Relaxed structures: amorphous Ge40Se52S8

A learned potential made each cell by melting and quenching, and DFT then relaxed it at 0 K.

A cell of the glass, with its volume free (40 Ge, 8 S and 52 Se atoms), relaxed in r2SCAN+rVV10:
100
Lattice="14.2369 0 0 0 14.2369 0 0 0 14.2369" pbc="T T T"
Se 3.174 12.916 0.091
Ge 13.556 2.18 0.249
Se 9.911 11.042 0.371
Ge 7.336 5.252 0.496
Se 4.914 5.152 0.58
Ge 4.217 10.965 0.675
Ge 6.785 1.479 0.934
S 2.728 9.31 0.994
Se 1.527 2.182 1.102
Se 8.353 3.235 1.233
Se 13.634 9.915 1.415
Se 8.163 7.031 1.752
Se 12.355 1.815 2.266
Ge 3.981 13.854 2.634
Ge 3.654 3.618 2.689
Se 5.26 11.537 2.813
S 6.14 0.765 2.886
Ge 0.336 1.322 2.978
Se 2.096 5.534 3.095
Se 0.63 13.23 3.372
Se 5.263 8.008 3.505
Se 9.586 9.026 4.237
Se 8.992 12.726 4.297
Se 5.238 4.375 4.441
Se 9.273 5.316 4.448
Ge 3.894 6.286 4.387
S 2.107 10.053 4.367
Ge 4.346 9.983 4.461
S 8.901 2.112 4.845
Se 1.283 2.186 4.979
Ge 1.667 14.076 5.336
Se 3.954 13.632 5.44
Se 12.039 0.609 5.576
Se 13.774 7.751 5.633
Ge 10.003 10.972 5.556
Ge 9.698 0.243 5.73
Se 12.395 10.981 5.656
Ge 9.067 7.251 5.75
Ge 1.562 8.778 6.11
Ge 9.601 3.756 6.234
Se 5.313 10.357 6.523
Se 3.205 7.024 6.657
Ge 12.826 13.012 6.824
Ge 1.326 5.212 6.88
Se 11.883 3.466 7.046
Se 7.196 7.573 7.137
Ge 6.323 5.125 7.192
S 0.754 13.332 7.238
Se 4.156 2.177 7.377
Ge 3.71 12.032 7.471
Se 10.696 7.268 7.565
Se 8.947 10.713 7.643
Se 8.864 0.335 7.921
Ge 13.342 8.637 8.002
Se 1.288 9.886 8.134
Se 8.359 4.03 8.224
Ge 12.044 5.374 8.435
Ge 3.088 4.003 8.503
S 5.477 13.002 8.707
Ge 9.815 12.593 8.808
Se 0.042 6.215 8.907
Se 12.157 12.8 9.091
Ge 4.666 0.738 9.201
Se 4.951 5.373 9.435
Ge 8.92 6.876 9.425
Se 14.016 2.526 9.651
Se 6.556 9.173 10.091
Ge 2.054 2.822 10.446
Se 10.114 8.968 10.355
Se 6.55 1.503 10.484
Se 10.983 5.307 10.558
Ge 2.419 8.23 10.596
Se 2.853 0.571 10.761
Ge 6.55 4.062 10.923
Se 8.792 12.363 10.947
Se 10.387 1.601 11.131
S 3.158 10.457 11.1
Ge 12.037 7.615 11.255
Ge 12.629 2.162 11.542
Ge 8.282 9.86 11.723
Ge 4.984 9.483 11.807
Se 12.476 11.038 12.084
S 4.231 7.407 12.27
Ge 5.655 14.09 12.272
Se 0.67 8.182 12.447
Se 2.276 4.128 12.462
Se 8.069 5.874 12.581
Ge 4.688 3.88 12.73
Ge 10.63 12.479 12.766
Se 13.5 0.391 12.911
Se 12.82 3.957 13.127
Ge 10.391 0.717 13.476
Se 11.383 7.503 13.721
Se 6.16 10.433 13.651
Ge 8.834 7.988 13.753
Ge 1.052 10.448 13.805
Se 7.849 14.107 13.76
Se 4.745 1.68 13.854
Ge 2.493 7.226 13.916
Ge 11.922 9.866 14.103

A cell of the glass, with its volume free (40 Ge, 8 S and 52 Se atoms), relaxed in r2SCAN+rVV10:
100
Lattice="13.939 0 0 0 13.939 0 0 0 13.939" pbc="T T T"
Se 3.928 5.004 0.171
Se 1.951 11.723 0.279
Ge 9.932 5.196 0.481
Se 5.607 11.41 0.475
Se 9.132 2.81 0.679
Ge 2.759 3.021 0.666
Ge 0.242 10.103 0.689
Ge 6.37 3.928 0.843
Se 11.916 11.084 0.781
Ge 12.051 13.47 1.165
Ge 12.861 4.375 1.389
Se 8.882 9.455 1.408
S 12.078 7.413 1.491
Se 6.43 0.946 1.815
Ge 7.606 7.509 1.913
Ge 3.979 0.294 2.084
Se 5.248 7.647 2.325
Se 0.008 0.067 2.382
S 10.214 13.74 2.393
Se 1.249 9.174 2.648
Ge 10.053 2.066 2.733
Se 0.868 5.226 2.736
Se 2.904 2.406 2.898
Ge 13.738 7.293 3.011
Se 12 3.169 3.433
S 8.954 6.558 3.432
Se 4.038 11.287 3.681
Ge 6.535 2.001 3.952
Se 5.955 4.281 4.021
Ge 5.14 9.135 4.145
Ge 10.657 8.659 4.271
Se 12.355 11.216 4.274
Ge 6.176 12.562 4.412
Ge 12.385 13.877 4.365
S 7.282 9.641 4.624
Se 8.774 1.756 4.749
Ge 8.067 5.037 5.141
Se 12.612 7.378 5.069
Se 5.012 0.668 5.208
Ge 2.684 10.712 5.721
Se 3.574 8.453 5.79
Ge 0.182 11.414 5.784
Se 0.634 13.765 5.887
Se 13.781 4.162 6.584
Se 6.59 6.531 6.617
Ge 7.667 8.568 6.571
Se 10.046 8.516 6.741
Ge 5.781 11.751 6.827
Se 3.625 5.182 7.139
Se 11.056 0.267 7.224
Ge 10.59 11.194 7.253
Se 3.488 12.03 7.549
Se 7.733 13.094 7.602
Se 2.739 1.613 7.818
Se 6.739 2.956 7.815
Ge 1.826 3.748 7.832
Se 13.101 10.941 7.92
Se 10.12 3.979 7.959
Ge 13.352 13.623 8.191
Se 6.435 9.81 8.253
Ge 12.428 4.469 8.513
Ge 10.763 1.843 8.921
Ge 7.276 1.048 9.012
Ge 4.543 2.724 9.17
Se 12.637 6.697 9.245
Se 2.597 8.196 9.282
Ge 3.41 5.988 9.363
Se 10.034 10.73 9.634
Ge 7.766 11.547 9.815
Se 12.814 2.549 9.939
Se 8.747 7.021 9.863
Se 1.678 4.495 10.116
Se 5.326 0.468 10.21
Ge 8.57 4.541 10.238
Se 9.142 1.179 10.539
S 5.137 5.895 10.719
Ge 10.843 6.779 10.834
Se 1.265 13.849 10.912
S 3.979 11.343 10.998
Se 0.383 10.175 11.16
Ge 1.854 8.33 11.511
Ge 4.351 3.909 11.726
Ge 1.947 11.83 11.807
Se 10.645 4.667 11.947
Se 6.873 9.174 11.882
Ge 11.329 11.87 12.14
Se 11.153 8.632 12.305
S 6.581 3.221 12.401
Se 0.588 6.548 12.519
Ge 4.794 10.07 12.616
Ge 6.173 0.928 12.751
Se 11.944 0.508 12.941
Se 9.015 12.449 12.971
S 3.354 8.46 13.175
Ge 0.618 0.541 13.33
Se 3.666 1.024 13.492
Se 0.6 3.1 13.564
Ge 13.122 8.123 13.57
Ge 7.725 10.59 13.629
Se 7.545 6.146 13.879

A cell of the glass, with its volume free (40 Ge, 8 S and 52 Se atoms), relaxed in r2SCAN+rVV10:
100
Lattice="14.0159 0 0 0 14.0159 0 0 0 14.0159" pbc="T T T"
Se 7.35 13.671 0.333
Ge 13.071 6.764 0.357
Ge 0.026 10.174 0.395
Ge 6.766 11.376 0.416
Ge 9.684 0.047 0.496
S 5.207 7.798 0.536
Se 4.009 1.924 1.03
Se 0.181 4.74 1.004
Se 0.344 0.815 1.275
Se 6.748 4.331 1.519
Se 8.659 7.33 1.827
Se 12.158 7.986 2.22
Se 10.089 11.094 2.193
Se 3.345 12.526 2.182
Se 3.385 5.466 2.323
Ge 2.506 0.715 2.36
Se 1.899 9.234 2.445
Ge 5.753 6.639 2.521
Se 10.384 0.624 2.655
Se 6.378 10.592 2.685
Se 10.893 4.473 2.761
Ge 8.472 9.477 2.791
Ge 4.787 3.352 2.91
Ge 13.152 3.998 3.059
Se 13.681 12.191 3.153
Ge 8.164 0.043 3.647
Ge 0.055 8.205 3.595
Ge 1.859 11.39 3.651
Ge 13.677 1.534 3.787
Se 2.081 1.659 4.468
Ge 2.869 5.926 4.585
Se 0.423 6.026 4.606
Ge 10.329 11.199 4.566
Se 8.131 2.372 4.781
S 9.356 9.157 4.88
Ge 9.941 4.226 5.084
Ge 12.716 11.358 5.156
Se 3.678 7.984 5.461
S 9.233 12.889 5.588
Se 13.563 9.217 5.676
Se 7.292 6.723 5.757
Se 2.729 11.474 5.78
Se 4.039 4.427 6.03
S 6.216 10.536 6.115
Se 11.752 2.898 6.182
Se 5.782 0.163 6.438
Se 11.399 6.675 6.586
Ge 5.094 6.467 6.684
Se 13.066 12.906 6.826
Ge 7.236 12.328 6.902
Ge 7.426 1.82 7.038
Ge 7.866 9.026 7.01
Ge 8.661 5.25 7.492
Ge 12.255 4.689 7.625
Se 0.612 4.75 7.656
Ge 1.279 12.171 7.702
S 10.723 10.148 7.961
Se 6.611 3.742 8.119
Se 9.217 0.953 8.341
Se 1.293 0.915 8.434
Ge 10.874 7.968 8.577
Ge 4.445 9.167 8.881
Se 5.31 6.811 8.973
Ge 8.402 12.795 9.072
S 0.369 10.501 9.219
Ge 3.593 0.829 9.362
Se 3.277 3.995 9.445
Se 8.867 7.087 9.38
Ge 1.847 6.432 9.529
Se 3.577 12.184 9.632
Ge 0.845 3.213 9.657
Se 11.397 4.118 9.784
Se 11.793 13.457 9.827
Se 12.776 7.933 10.001
Se 6.586 9.858 10.041
Ge 10.281 11.22 10.05
Ge 0.356 13.678 10.547
S 6.883 13.565 10.599
Ge 1.92 10.596 10.775
Ge 5.603 11.779 10.968
Ge 12.444 5.844 11.068
Se 3.224 8.668 11.092
Se 0.722 5.331 11.511
Ge 4.038 3.268 11.593
Se 3.086 1.098 11.893
Se 13.445 1.674 11.862
S 6.247 2.996 11.863
Ge 11.489 0.302 12.035
Se 7.607 6.263 12.283
Se 1.212 11.654 12.785
Se 9.859 1.787 12.864
Se 3.762 5.156 13.016
Se 11.185 6.103 13.073
Se 0.6 8.123 13.238
Se 4.741 11.571 13.213
Ge 6.084 4.74 13.264
Se 8.325 9.997 13.263
Se 11.209 12.506 13.523
Ge 1.247 2.489 13.605
Ge 7.315 7.932 13.924

A cell of the glass, with its volume free (40 Ge, 8 S and 52 Se atoms), relaxed in r2SCAN+rVV10:
100
Lattice="14.0927 0 0 0 14.0927 0 0 0 14.0927" pbc="T T T"
Se 2.991 7.93 0.309
Ge 6.855 4.142 0.536
S 4.883 5.219 0.546
Se 8.666 9.636 0.528
S 11.234 4.772 0.93
Ge 9.515 6.513 0.891
Se 9.662 1.536 1.111
Ge 1.781 4.443 1.253
Se 12.414 9.145 1.512
Se 5.877 2.221 1.633
Se 6.842 12.72 1.651
Se 14.079 12.673 1.959
Ge 7.697 0.844 2.215
Ge 9.93 3.574 2.293
Se 0.026 2.889 2.369
Se 3.461 10.777 2.403
Se 3.27 0.504 2.54
Se 8.022 5.07 2.511
Ge 8.606 10.986 2.506
Se 10.578 12.438 2.564
Ge 11.008 7.511 2.833
Ge 2.065 12.666 3.09
Se 3.409 4.117 3.234
Ge 12.745 11.067 3.34
Se 13.243 6.629 3.403
Ge 13.076 4.343 3.962
Ge 2.014 2.156 4.11
Ge 2.31 6.254 4.085
S 4.429 7.443 4.14
Se 10.838 3.623 4.439
Ge 3.583 9.53 4.396
Se 8.044 0.726 4.532
Se 10.533 8.9 4.709
Ge 8.175 9.668 4.707
Ge 9.854 13.211 4.764
Se 1.312 9.174 5.016
Se 1.925 13.058 5.416
Se 11.794 0.276 5.507
Se 5.022 10.74 5.838
Se 14.074 3.808 6.033
Ge 3.806 3.224 6.145
Se 5.993 4.75 6.054
Se 8.918 11.561 6.155
Ge 5.942 7.319 6.325
Ge 1.147 11.081 6.41
Ge 1.609 5.574 6.535
Se 4.998 1.163 6.589
S 13.031 10.929 6.764
Se 8.977 2.851 7.316
Ge 12.542 13.029 7.341
Ge 10.146 6.52 7.648
Se 0.206 7.301 7.563
Ge 11.4 3.082 7.883
Se 4.037 7.516 7.891
Ge 4.171 9.868 7.9
Se 0.352 0.124 8.086
Se 2.732 4.168 8.146
Ge 7.295 4.315 8.051
S 2.257 10.979 8.329
Se 10.415 8.875 8.556
Se 7.302 13.858 8.762
Ge 5.397 1.2 8.882
Se 7.957 6.412 8.863
Se 10.844 12.905 8.953
Se 5.8 10.702 9.457
Se 11.417 5.078 9.57
Ge 13.367 6.551 9.575
Ge 11.227 1.093 9.664
Se 5.992 3.322 9.828
Se 3.53 0.324 10.037
Ge 11.979 8.496 10.224
Se 13.609 10.24 10.199
Ge 13.608 0.594 10.313
Se 0.699 2.775 10.45
S 2.817 9.339 10.86
Ge 7.904 13.969 11.008
Ge 3.259 2.503 11.178
Se 3.069 5.657 11.17
Ge 4.911 9.76 11.439
Ge 0.857 6.499 11.522
Se 9.821 1.099 11.6
S 8.049 11.884 11.945
Se 0.759 13.383 11.93
Se 6.188 7.836 12.076
Ge 13.6 11.417 12.231
Se 10.898 7.923 12.34
Se 6.375 0.797 12.596
Ge 1.611 8.633 12.605
Ge 10.966 4.022 12.713
Ge 0.187 3.041 12.785
Se 8.155 4.412 12.78
Ge 4.355 6.638 12.976
Se 11.412 11.919 13.029
Se 13.697 5.34 13.201
Se 4.512 11.352 13.191
Se 12.325 1.89 13.28
Ge 6.458 12.635 13.286
Ge 10.915 9.762 13.837
S 0.746 10.338 13.75
Se 2.153 2.328 13.867

A cell of the glass, with its volume free (40 Ge, 8 S and 52 Se atoms), relaxed in r2SCAN+rVV10:
100
Lattice="14.1259 0 0 0 14.1259 0 0 0 14.1259" pbc="T T T"
Ge 6.909 7.362 0.332
Ge 9.02 2.619 0.582
Se 13.397 8.623 0.667
Se 0.381 3.853 0.847
Ge 13.434 10.97 1.131
Ge 4.795 8.517 1.297
Ge 6.934 11.258 1.346
Se 6.761 2.868 1.358
Se 9.768 8.372 1.575
Ge 3.525 13.543 1.607
S 3.491 1.812 1.749
Se 11.477 12.176 1.702
Se 6.111 13.67 1.671
Ge 6.571 5.297 1.94
Ge 3.518 6.544 2.058
Se 14.045 0.316 2.151
Se 10.531 2.006 2.291
Ge 1.401 2.211 2.258
Ge 12.001 7.945 2.46
S 0.982 10.93 2.589
Ge 10.29 10.429 2.791
Se 4.963 10.454 2.769
Ge 0.286 5.054 2.895
Se 8.661 5.298 3.152
Se 1.499 7.049 3.161
Se 4.687 4.977 3.403
Se 12.176 5.773 3.36
Se 8.442 11.582 3.629
Ge 1.018 12.902 3.653
Ge 9.216 3.13 3.953
S 11.854 9.475 4.094
Se 3.218 13.382 4.131
Se 1.02 3.32 4.339
Se 7.42 1.685 4.488
Se 6.335 7.957 4.589
Ge 6.465 10.388 4.919
Se 13.883 12.758 5.692
Se 10.684 3.417 5.788
Se 1.929 9.388 5.958
Se 10.389 13.714 5.956
Se 9.928 7.228 6.131
Ge 7.555 6.981 6.321
Ge 8.301 0.634 6.408
Se 6.956 4.699 6.496
Se 6.348 13.442 6.693
S 8.675 10.48 6.946
Ge 1.282 11.405 6.917
Se 2.786 5.991 7.005
Ge 8.987 3.913 7.411
Ge 12.039 9.928 7.409
Ge 10.382 11.923 7.569
S 2.85 12.886 7.603
S 0.435 3.257 7.843
Ge 3.15 8.305 7.904
Ge 7.362 11.846 8.092
Se 13.468 6.81 8.339
Se 8.247 1.917 8.425
Ge 1.196 5.258 8.539
Ge 9.604 7.255 8.472
Se 7.293 7.648 8.622
Se 5.599 10.421 8.767
Se 13.967 10.814 8.81
Se 11.792 1.055 8.952
S 3.726 2.673 9.05
Se 10.085 5.03 9.249
Ge 0.945 8.578 9.319
Ge 3.947 12.009 9.338
Se 9.081 12.757 9.495
Ge 13.753 2.163 9.604
Se 10.944 8.947 9.558
Se 0.899 0.146 10.235
Ge 3.099 1.118 10.537
Se 4.908 13.73 10.647
Ge 12.373 7.012 10.727
Se 1.845 5.533 10.801
Se 2.517 10.898 10.838
Ge 3.667 3.979 10.868
Ge 11.154 1.898 11.146
Se 4.751 7.867 11.057
Ge 8.148 9.969 11.149
Se 5.852 4.671 11.398
Ge 8.771 2.854 11.484
Se 13.054 3.398 11.478
Se 0.066 8.43 11.536
Ge 11.836 11.992 11.569
S 8.492 7.804 12.057
Ge 4.282 9.869 12.175
Se 2.967 2.387 12.511
Se 6.239 11.106 12.604
Se 11.819 0.133 12.796
Ge 5.172 6.418 12.934
Se 9.931 10.914 12.853
Ge 0.21 0.154 13.021
Ge 10.489 8.419 12.958
Se 14.066 11.691 13.038
Se 8.516 0.805 13.189
Se 9.713 4.343 13.303
Ge 6 1.023 13.726
Se 3.166 5.585 13.985
Se 3.027 9.537 14.119

A cell of the glass, with its volume free (40 Ge, 8 S and 52 Se atoms), relaxed in r2SCAN+rVV10:
100
Lattice="14.056 0 0 0 14.056 0 0 0 14.056" pbc="T T T"
Se 4.147 5.971 0.296
Se 11.176 13.192 0.255
Ge 13.342 0.19 0.353
Se 7.866 1.299 0.387
Se 4.713 9.812 0.393
Se 11.156 3.401 0.535
Se 10.807 7.36 0.493
Se 0.513 12.197 0.531
S 3.099 1.557 1.307
Ge 10.189 5.314 1.522
Ge 0.49 6.905 1.512
S 1.683 8.764 1.471
Se 7.833 5.359 1.611
S 8.246 12.117 1.713
Ge 9.512 0.072 2.063
Se 13.524 1.26 2.448
Ge 12.307 7.47 2.355
Ge 3.719 5.544 2.658
Se 1.385 4.99 2.752
Ge 1.749 0.773 2.906
Se 5.645 0.423 3.227
Se 5.061 3.686 3.323
Se 2.276 12.517 3.276
Se 12.416 11.497 3.406
Ge 6.892 12.448 3.444
Se 11.533 5.471 3.478
Se 5.597 10.455 3.614
Ge 7.248 4.58 3.808
Se 4.149 7.366 4.013
Ge 11.722 9.286 3.958
Se 9.413 8.836 4.104
Se 8.72 2.732 4.267
Ge 1.785 7.487 4.739
Ge 7.094 1.131 4.955
Se 2.302 1.552 5.09
Se 11.92 0.785 5.39
Se 7.241 6.294 5.378
Se 8.145 13.096 5.367
Ge 12.599 12.616 5.518
Ge 2.37 13.237 5.535
Ge 9.739 6.775 5.569
S 12.859 8.537 5.774
Ge 4.727 10.337 5.848
Se 2.546 9.43 6.343
Se 2.064 5.632 6.512
Se 12.637 4.094 6.701
Ge 8.261 10.161 6.651
Se 4.448 12.625 6.658
Se 5.888 2.106 6.77
Se 0.538 12.478 6.87
Ge 13.672 1.667 7.011
Se 6.12 8.866 7
Se 11.057 11.749 7.102
Ge 11.596 9.47 7.349
S 9.622 8.414 7.622
Ge 3.494 7.343 7.791
S 8.967 0.169 8.176
Se 9.003 3.878 8.224
Ge 0.165 5.874 8.183
Ge 7.541 1.799 8.441
Ge 11.48 3.513 8.652
Se 12.318 1.443 9.156
Se 7.574 10.774 9.212
Se 2.703 0.065 9.422
Se 12.759 9.068 9.354
Ge 3.587 11.764 9.589
Se 1.057 3.992 9.697
Se 7.754 7.045 9.832
Se 1.821 7.638 9.77
Ge 4.18 2.5 9.941
S 4.679 5.293 10.008
Ge 8.317 13.001 10.111
Ge 9.158 5.104 10.371
Se 11.513 5.208 10.39
Se 6.529 1.823 10.503
Ge 8.717 9.222 10.647
Se 10.694 12.299 10.557
Ge 2.534 5.557 10.653
S 4.895 8.73 10.787
Ge 11.103 9.997 10.771
Se 13.625 12.968 10.871
Se 10.202 1.458 11.539
Se 5.224 12.331 11.546
Ge 5.815 6.731 11.614
Ge 1.738 13.836 11.621
Se 2.129 10.578 11.82
Ge 5.692 10.096 12.332
Se 4.146 1.972 12.397
Ge 13.983 11.299 12.428
Se 8.148 4.666 12.458
Se 0.248 1.677 12.593
Ge 9.106 13.606 12.744
Se 12.344 9.646 12.808
Se 7.98 9.664 12.853
Ge 2.242 5.123 13.114
Ge 9.323 2.727 13.264
Ge 3.183 12.415 13.313
Se 0.099 6.104 13.371
Ge 2.902 8.382 13.536
Ge 2.249 2.685 13.588
